Relaxed surfaces of Y4Ga2O (Cmce)

Miller indices refer to the conventional cell with roughly a = 6.4 Å, b = 15.7 Å, c = 6.5 Å. A slab's termination, or an adsorbate's site, needn't be the most stable one. Unless it was free, the lattice is the bulk crystal's, which may come from another functional.

A (010) slab (8 Ga, 4 O and 16 Y atoms), relaxed in r2SCAN:
28
Lattice="6.4372 0 0 0 6.4059 0 0 0 28.6261" pbc="T T F"
Y 0.021 0 7.756
Y 3.198 3.203 7.756
Ga 3.213 0 8.191
Ga 0.006 3.203 8.191
O 0.003 0 10.176
O 3.215 3.203 10.176
Y 4.828 1.601 10.319
Y 4.828 4.804 10.319
Y 1.609 1.601 10.358
Y 1.609 4.804 10.358
Ga 3.23 0 12.484
Ga 6.426 3.203 12.484
Y 6.387 0 13.181
Y 3.268 3.203 13.181
Y 3.169 0 15.445
Y 0.05 3.203 15.445
Ga 0.012 0 16.142
Ga 3.207 3.203 16.142
Y 1.609 1.601 18.307
Y 4.828 1.601 18.268
Y 1.609 4.804 18.307
Y 4.828 4.804 18.268
O 3.222 0 18.45
O 6.434 3.203 18.45
Ga 6.432 0 20.435
Ga 3.224 3.203 20.435
Y 3.239 0 20.87
Y 6.416 3.203 20.87

A (110) slab (16 Ga, 8 O and 32 Y atoms), relaxed in r2SCAN:
56
Lattice="8.4591 0 0 0 12.8744 0 0 0 27.158" pbc="T T F"
O 1.688 3.217 8.028
Ga 3.105 6.591 8.714
Ga 3.105 12.744 8.715
Y 3.653 3.201 8.835
Y 0.633 1.59 8.926
Y 0.647 4.854 8.927
Y 0.555 8.04 8.983
Y 0.57 11.277 8.981
Y 3.746 9.657 9.064
Y 5.787 0.022 9.784
Ga 6.548 3.221 9.843
Y 5.785 6.406 9.785
Ga 6.557 9.658 9.874
O 0.029 6.474 10.553
O 0.029 12.839 10.553
Ga 1.905 9.655 11.41
Ga 1.961 3.216 11.459
Y 2.438 0.005 11.639
Y 2.437 6.441 11.637
Y 7.872 1.613 12.031
Y 7.876 4.824 12.03
Y 7.842 8.05 12.088
Y 7.846 11.261 12.086
Y 4.756 3.22 12.534
Y 4.704 9.657 12.621
Ga 5.29 0.014 12.829
Ga 5.289 6.424 12.829
O 7.277 3.218 13.56
O 7.216 9.656 13.598
Ga 0.745 6.45 14.329
Ga 0.744 12.861 14.329
Y 1.33 3.217 14.537
Y 1.278 9.654 14.624
Y 6.647 1.614 15.072
Y 6.65 4.824 15.07
Y 6.617 8.051 15.128
Y 6.62 11.261 15.127
Y 3.596 6.434 15.521
Y 3.595 12.869 15.519
Ga 4.129 3.22 15.748
Ga 4.072 9.658 15.699
O 6.005 0.035 16.605
O 6.004 6.401 16.605
Ga 7.936 3.217 17.284
Ga 7.945 9.654 17.315
Y 0.249 6.468 17.373
Y 0.247 12.852 17.374
Y 2.288 3.218 18.094
Y 5.464 1.597 18.177
Y 5.479 4.834 18.175
Y 5.386 8.021 18.231
Y 5.401 11.285 18.232
Y 2.381 9.673 18.323
Ga 2.928 0.131 18.443
Ga 2.929 6.283 18.444
O 4.346 9.658 19.13

A (001) slab (8 Ga, 4 O and 16 Y atoms), relaxed in r2SCAN:
28
Lattice="6.4059 0 0 -3.203 7.8293 0 0 0 28.1744" pbc="T T F"
Y 5.029 0.054 7.943
O 3.335 0.407 9.223
Ga -0.164 2.141 9.423
Ga 2.916 5.644 9.387
Y 3.236 2.743 9.625
Y 0.02 4.891 9.645
Y -1.796 7.808 10.36
Y 1.423 7.816 11.111
O -3.152 7.772 12.441
Y 0.044 2.661 12.547
Y 3.236 5.142 12.528
Ga 0.016 5.63 12.517
Ga 3.255 2.159 12.574
Y -1.367 7.812 13.816
Y 1.836 7.812 14.358
Ga 0.052 2.159 15.601
Y 3.247 2.661 15.627
Y 0.033 5.142 15.646
Ga 3.219 5.63 15.658
O 0.051 7.772 15.734
Y -1.78 7.816 17.063
Y 1.407 7.808 17.815
Y 0.033 2.743 18.549
Y 3.223 4.891 18.53
Ga 3.039 2.141 18.751
Ga -0.287 5.644 18.788
O 0.132 0.407 18.951
Y 1.826 0.054 20.232

A (111) slab (12 Ga, 6 O and 24 Y atoms), relaxed in r2SCAN with the first 14 atoms held:
42
Lattice="8.4591 0 0 -2.4255 8.7516 0 0 0 27.7282" pbc="T T F"
O 0 0 12.032
Y 7.782 2.168 12.011
O -1.213 4.376 12.032
Y -1.749 6.583 12.053
Y 2.544 0.802 12.708
Y 1.331 4.984 12.887
Ga 5.286 1.438 13.648
Ga 4.073 5.868 13.598
Y 6.57 4.177 14.192
Y 5.498 8.592 14.234
Ga 0.747 2.579 14.777
Ga -0.465 6.9 14.828
Y 2.277 7.785 15.538
Y 3.49 3.215 15.717
Y 0.781 2.576 7.646
Y -0.441 6.958 7.59
O 1.677 0.466 7.807
O 0.458 4.855 7.803
Y 2.434 5.455 8.929
Y 3.68 0.974 8.969
Ga 6.545 1.849 9.317
Ga 5.332 6.188 9.387
Y 0.427 0.115 9.744
Y -0.74 4.519 9.767
Ga 1.946 2.908 10.487
Ga 0.746 7.28 10.516
Y 4.726 3.735 11.338
Y 3.518 8.001 11.449
Y 6.614 1.828 16.421
O 5.901 3.983 16.421
Y 5.316 6.178 16.389
O 4.771 8.385 16.439
Y 1.322 0.319 17.01
Y 0.145 4.759 16.953
Ga 4.117 1.118 18.009
Ga 2.899 5.5 18.021
Y 5.583 3.902 18.774
Ga -1.618 6.593 18.812
Y 4.366 8.262 18.767
Ga -0.394 2.234 18.851
Y 2.242 2.968 19.366
Y 1.021 7.319 19.356
